Relaxed structures: P213 RuGe(110) on Pm-3m Ca3BiN(110)

1 cell of RuGe(110) on 1 of Ca3BiN(110), with [001] along [001]; the film is strained by +0.7% and +0.7% in the plane and −0.5% along its normal. The learned potential PET-MAD placed the film on the substrate, for up to three pairs of terminations. DFT then relaxed up to 6 Å on each side of the interface, with the rest of the substrate held and the rest of the film rigid, and the same atoms of each slab alone.

The interface (7 Bi, 21 Ca, 28 Ge, 7 N and 28 Ru atoms), relaxed in r2SCAN+rVV10:
91
Lattice="4.8769 0 0 0 6.897 0 0 0 60.48" pbc="T T F"
Ca 2.435 5.337 6.508
Ca 0.001 3.282 7.827
N 2.434 3.603 7.866
Bi 4.875 6.813 7.86
Ca 2.44 1.623 9.39
Ca 2.439 5.089 9.698
Ca 0.001 0.014 11.281
N 2.437 0.005 11.298
Bi 4.874 3.398 11.296
Ca 2.438 1.724 12.989
Ca 2.438 5.173 12.989
Bi 0 0 14.713
Ca 0 3.449 14.713
N 2.438 3.449 14.713
Ca 2.438 1.724 16.437
Ca 2.438 5.173 16.437
Ca 0 0 18.162
N 2.438 0 18.162
Bi 0 3.449 18.162
Ca 2.438 1.724 19.886
Ca 2.438 5.173 19.886
Bi 0 0 21.61
Ca 0 3.449 21.61
N 2.438 3.449 21.61
Ca 2.438 1.724 23.334
Ca 2.438 5.173 23.334
Ca 0.002 0.026 25.035
Bi 4.873 3.444 25.065
N 2.442 6.876 25.056
Ca 2.418 5.088 26.659
Ca 2.471 1.634 26.877
Bi 0.11 0.084 28.374
N 2.407 3.476 28.562
Ca 4.864 3.356 28.679
Ca 2.693 5.495 29.757
Ge 2.174 2.565 30.414
Ru 4.606 1.652 31.114
Ge 0.916 6.501 31.675
Ru 1.056 4.131 32.142
Ru 3.422 6.043 32.337
Ge 3.597 3.591 32.611
Ru 2.124 1.564 32.982
Ge 4.431 0.947 33.594
Ge 1.936 5.797 34.165
Ge 1.185 3.038 34.67
Ru 4.561 4.916 34.728
Ru 0.959 0.673 35.573
Ru 3.402 2.345 35.574
Ru 2.143 4.93 36.414
Ge 3.605 6.874 36.409
Ge 4.393 4.066 37.005
Ge 1.958 2.352 37.523
Ru 4.583 1.488 38.114
Ge 1.164 6.438 38.121
Ru 0.962 4.09 38.975
Ru 3.4 5.772 38.962
Ru 2.143 1.481 39.821
Ge 3.605 3.425 39.817
Ge 4.393 0.618 40.412
Ge 1.958 5.8 40.93
Ge 1.164 2.989 41.529
Ru 4.583 4.936 41.521
Ru 0.962 0.642 42.382
Ru 3.4 2.324 42.369
Ru 2.143 4.93 43.228
Ge 3.605 6.874 43.224
Ge 4.393 4.066 43.819
Ge 1.958 2.352 44.338
Ru 4.583 1.488 44.928
Ge 1.164 6.438 44.936
Ru 0.962 4.09 45.79
Ru 3.4 5.772 45.776
Ru 2.143 1.481 46.635
Ge 3.605 3.425 46.631
Ge 4.393 0.618 47.227
Ge 1.958 5.8 47.745
Ge 1.164 2.989 48.343
Ru 4.583 4.936 48.335
Ru 3.417 2.332 49.15
Ru 0.956 0.627 49.18
Ru 2.123 4.93 50.051
Ge 3.588 6.869 50.052
Ge 4.406 4.091 50.652
Ge 1.995 2.278 51.094
Ru 4.612 1.517 51.671
Ge 1.159 6.335 52
Ru 3.508 5.817 52.54
Ru 0.967 3.936 52.597
Ru 2.142 1.437 53.362
Ge 3.455 3.507 53.371
Ge 4.517 0.761 53.99

The strained slab of P213 RuGe(110) alone (28 Ge and 28 Ru atoms), relaxed in r2SCAN+rVV10:
56
Lattice="4.8769 0 0 0 6.897 0 0 0 38.4" pbc="T T F"
Ge 2.069 2.305 7.59
Ge 1.075 6.424 8.144
Ru 4.611 1.573 8.264
Ru 3.467 5.976 9.016
Ru 1.121 4.148 9.095
Ge 3.63 3.583 9.526
Ru 2.211 1.53 9.927
Ge 4.468 0.743 10.492
Ge 1.984 5.849 10.917
Ge 1.185 3.045 11.533
Ru 4.587 4.977 11.537
Ru 0.997 0.677 12.444
Ru 3.432 2.369 12.415
Ge 3.623 0.012 13.236
Ru 2.161 4.965 13.241
Ge 4.411 4.101 13.832
Ge 1.976 2.386 14.35
Ru 4.601 1.522 14.941
Ge 1.182 6.472 14.948
Ru 0.98 4.125 15.802
Ru 3.418 5.807 15.789
Ru 2.161 1.516 16.648
Ge 3.623 3.46 16.643
Ge 4.411 0.653 17.239
Ge 1.976 5.835 17.757
Ru 4.601 4.971 18.348
Ge 1.182 3.024 18.355
Ru 0.98 0.677 19.209
Ru 3.418 2.359 19.196
Ge 3.623 0.012 20.051
Ru 2.161 4.965 20.055
Ge 4.411 4.101 20.646
Ge 1.976 2.386 21.164
Ru 4.601 1.522 21.755
Ge 1.182 6.472 21.763
Ru 0.98 4.125 22.617
Ru 3.418 5.807 22.603
Ru 2.161 1.516 23.462
Ge 3.623 3.46 23.458
Ge 4.411 0.653 24.054
Ge 1.976 5.835 24.572
Ge 1.182 3.024 25.17
Ru 4.601 4.971 25.162
Ru 0.974 0.662 26.007
Ru 3.435 2.367 25.977
Ge 3.606 0.007 26.879
Ru 2.141 4.965 26.878
Ge 4.424 4.126 27.479
Ge 2.013 2.313 27.921
Ru 4.63 1.552 28.497
Ge 1.177 6.37 28.827
Ru 0.985 3.971 29.424
Ru 3.526 5.852 29.367
Ru 2.16 1.472 30.189
Ge 3.473 3.542 30.198
Ge 4.535 0.796 30.817
